Relaxed surfaces of CaOMg2N2Li2 (R-3m)

Miller indices refer to the conventional cell with roughly a = 3.4 Å, c = 25.9 Å. A slab's termination, or an adsorbate's site, needn't be the most stable one. Unless it was free, the lattice is the bulk crystal's, which may come from another functional.

A (0001) slab (2 Ca, 4 Li, 4 Mg, 4 N and 2 O atoms), relaxed in r2SCAN+rVV10 with the first 7 atoms held:
16
Lattice="3.4684 0 0 -1.7342 3.0037 0 0 0 30.73" pbc="T T F"
Ca 0 0 12.413
N 0 2.002 14.034
Mg 1.734 1.001 14.605
Li 0 2.002 16.125
O 1.734 1.001 16.721
Li 0 0 17.317
Mg 1.734 1.001 18.837
Li 0 0 7.541
O 0 2.002 8.089
Li 1.734 1.001 8.707
Mg 0 2.002 10.219
N 1.734 1.001 10.794
N 0 0 19.404
Ca 0 2.002 21.029
N 1.734 1.001 22.623
Mg 0 0 23.24

A (10-14) slab (4 Ca, 8 Li, 8 Mg, 8 N and 4 O atoms), relaxed in r2SCAN+rVV10:
32
Lattice="3.4684 0 0 0 9.5003 0 0 0 24.9752" pbc="T T F"
Li 1.734 1.035 7.652
Mg 0 4.146 7.721
N 1.734 5.029 8.147
Ca 0 7.12 8.319
O 0 2.249 8.5
N 1.734 8.84 8.685
Li 1.734 3.017 9.1
Mg 0 0.343 9.338
Mg 1.734 5.404 10.191
Li 0 2.542 10.542
N 0 6.344 10.839
Ca 1.734 8.237 11.112
O 1.734 3.486 11.16
N 0 0.641 11.397
Li 0 4.461 11.781
Mg 1.734 1.561 12.064
Mg 0 6.673 12.912
Li 1.734 3.773 13.194
N 1.734 7.593 13.578
O 0 4.748 13.815
Ca 0 9.497 13.864
N 1.734 1.89 14.136
Li 1.734 5.692 14.433
Mg 0 2.83 14.784
Mg 1.734 7.891 15.637
Li 0 5.218 15.875
N 0 8.894 16.29
O 1.734 5.985 16.475
Ca 1.734 1.114 16.656
N 0 3.205 16.828
Mg 1.734 4.088 17.255
Li 0 7.199 17.323

A (10-17) slab (5 Ca, 10 Li, 10 Mg, 10 N and 5 O atoms), relaxed in r2SCAN+rVV10 with the first 15 atoms held:
40
Lattice="3.4684 0 0 -1.7342 11.1057 0 0 0 26.1518" pbc="T T F"
O 0 10.024 11.251
Li 0 0.012 11.652
Mg 0 2.455 12.246
N 1.734 7.308 12.17
Ca 0 5.419 12.416
Mg 0 8.383 12.586
N 1.734 3.53 12.662
Li 0 10.825 13.181
O 0 0.814 13.581
Li 1.734 1.908 13.982
N 0 9.204 14.5
Mg 1.734 4.351 14.576
Ca 1.734 7.315 14.746
Mg 1.734 10.278 14.916
N 0 5.425 14.992
Ca 0 1.654 7.596
N 1.734 3.306 7.701
Mg 1.734 9.815 7.774
Mg 0 4.432 7.875
N 0 10.764 8.008
Li 0 7.193 8.543
O 1.734 8.239 9.031
Li 0 9.244 9.454
N 0 5.491 9.708
Mg 1.734 0.6 9.885
Ca 1.734 3.505 10.062
Mg 1.734 6.51 10.21
N 0 1.615 10.343
Li 1.734 8.936 10.894
Li 0 1.7 15.443
O 1.734 2.65 15.892
Li 0 3.807 16.432
N 0 0.042 16.818
Mg 0 6.248 16.885
Mg 1.734 0.977 17.051
N 1.734 7.434 17.227
Ca 0 9.117 17.155
Li 1.734 3.989 18.239
O 0 4.719 18.197
Li 1.734 6.24 18.735

A (1 0 -1 13) slab (7 Ca, 14 Li, 14 Mg, 14 N and 7 O atoms), relaxed in r2SCAN+rVV10 with the first 17 atoms held:
56
Lattice="3.4684 0 0 -1.7342 15.6089 0 0 0 26.6504" pbc="T T F"
Ca 1.734 13.684 11.625
Mg 1.734 10.805 12.347
Li 1.734 5.968 12.398
N 0 11.955 12.424
N 0 2.31 12.483
O 0 7.132 12.453
Li 1.734 8.296 12.509
Mg 1.734 3.46 12.56
Ca 1.734 0.58 13.282
Mg 0 13.309 14.005
N 1.734 4.814 14.141
Li 0 8.473 14.056
O 1.734 9.637 14.111
N 1.734 14.459 14.081
Mg 0 5.964 14.218
Li 0 10.801 14.167
Ca 0 3.085 14.94
Mg 1.734 11.552 7.616
N 0 10.379 7.743
Ca 1.734 8.793 8.108
Li 1.734 1.123 9.035
N 0 6.933 9.116
Li 1.734 3.24 9.235
Mg 1.734 6.024 9.155
N 1.734 12.864 9.247
Mg 0 13.946 9.238
O 0 2.289 9.27
Ca 0 11.13 9.983
Li 0 3.472 10.74
O 1.734 4.683 10.748
Mg 0 8.324 10.658
N 0 15.428 10.71
Mg 0 0.98 10.847
N 1.734 9.422 10.798
Li 0 5.777 10.904
Mg 0 0.225 15.632
N 1.734 1.377 15.675
Li 1.734 11.005 15.66
N 0 7.331 15.791
O 0 12.146 15.847
Li 1.734 13.332 15.847
Mg 1.734 8.429 15.906
Ca 1.734 5.572 16.618
Li 0 13.655 17.341
O 1.734 14.591 17.339
Li 1.734 0.239 17.391
Mg 1.734 2.666 17.385
N 1.734 9.868 17.43
Mg 0 10.792 17.411
N 0 3.792 17.519
Ca 0 8.016 18.413
N 1.734 6.442 18.817
Li 0 0.137 18.936
O 1.734 1.262 18.913
Mg 0 5.289 18.984
Li 0 2.342 19.169
